Relaxed structures from a DFT study of these cases:
- solid Ga(C8H19N2)Cl2 (C8H19N2 has SMILES CN(C)CC[N-]C(C)(C)C); molecular crystal, 2 formula units per primitive cell, hypothetical packing copied from the Al analogue
- gaseous Ga(C8H19N2)Cl2 (C8H19N2 has SMILES CN(C)CC[N-]C(C)(C)C); 2 formula units per primitive cell, hypothetical packing copied from the Al analogue

They can include metastable forms, forms that only their symmetry keeps from distorting, and reference structures, such as a clean host or a free molecule. Many lattices were held, and may come from another functional.

The crystal (Ga(C8H19N2)Cl2), relaxed in rev-vdW-DF2 with the lattice free:
{"group": "P2_1", "cell": {"a": 7.127, "b": 9.153, "c": 9.983, "beta": 107.09}, "sites": [["C", "2a", 0.1179, 0.1126, 0.7389], ["C", "2a", 0.2175, 0.7896, 0.4281], ["C", "2a", 0.2342, 0.5344, 0.5246], ["C", "2a", 0.24, 0.6271, 0.3966], ["C", "2a", 0.2492, 0.0571, 0.8796], ["C", "2a", 0.2682, 0.7987, 0.8161], ["C", "2a", 0.2774, 0.8624, 0.0547], ["C", "2a", 0.4386, 0.6056, 0.369], ["Cl", "2a", 0.2069, 0.4406, 0.9797], ["Cl", "2a", 0.2228, 0.2062, 0.2642], ["Ga", "2a", 0.1026, 0.4163, 0.1665], ["H", "2a", 0.0838, 0.8094, 0.4595], ["H", "2a", 0.094, 0.5487, 0.549], ["H", "2a", 0.1464, 0.2314, 0.7357], ["H", "2a", 0.162, 0.0627, 0.651], ["H", "2a", 0.2053, 0.8274, 0.7052], ["H", "2a", 0.2093, 0.8576, 0.3355], ["H", "2a", 0.2213, 0.6878, 0.8331], ["H", "2a", 0.2235, 0.7534, 0.0716], ["H", "2a", 0.2241, 0.124, 0.9645], ["H", "2a", 0.2278, 0.9425, 0.1188], ["H", "2a", 0.2525, 0.4175, 0.5045], ["H", "2a", 0.3448, 0.8256, 0.5143], ["H", "2a", 0.3536, 0.5667, 0.6183], ["H", "2a", 0.4064, 0.0621, 0.8862], ["H", "2a", 0.4298, 0.8036, 0.8445], ["H", "2a", 0.4393, 0.8623, 0.0841], ["H", "2a", 0.4398, 0.1315, 0.5368], ["H", "2a", 0.4505, 0.6766, 0.2827], ["H", "2a", 0.4574, 0.491, 0.3405], ["N", "2a", 0.0862, 0.5844, 0.2679], ["N", "2a", 0.1969, 0.9027, 0.9047]]}

A free molecule (8 C, 2 Cl, 1 Ga, 19 H and 2 N atoms), relaxed in rev-vdW-DF2:
32
pbc="F F F"
H 2.936 -0.159 1.64
H 2.609 -1.612 2.629
H 1.632 -0.151 2.862
H 1.258 -2.617 -0.697
H 2.744 -1.657 -0.422
H 2.358 -3.057 0.623
H -0.553 -1.426 2.39
H 0.418 -2.908 2.291
H -0.665 -2.466 0.94
H 0.702 1.456 1.622
H -0.871 0.641 1.538
H -0.288 2.509 -2.738
H -1.849 3.157 -2.11
H -1.823 1.723 -3.193
H -3.046 0.421 -1.587
H -3.108 1.821 -0.454
H -2.449 0.235 0.077
H -1.03 2.789 0.348
H 0.479 2.438 -0.562
Cl -1.342 -1.954 -2.12
Cl 1.364 0.17 -3.155
N 0.657 -0.149 0.231
C 2.142 -0.765 2.104
C 1.929 -2.204 0.076
C 0.023 -2.065 1.702
C 0.009 0.947 0.924
C 1.166 -1.278 1.03
C -1.292 2.244 -2.385
C -2.532 0.933 -0.765
C -0.418 1.989 -0.107
N -1.182 1.344 -1.218
Ga 0.022 -0.35 -1.516
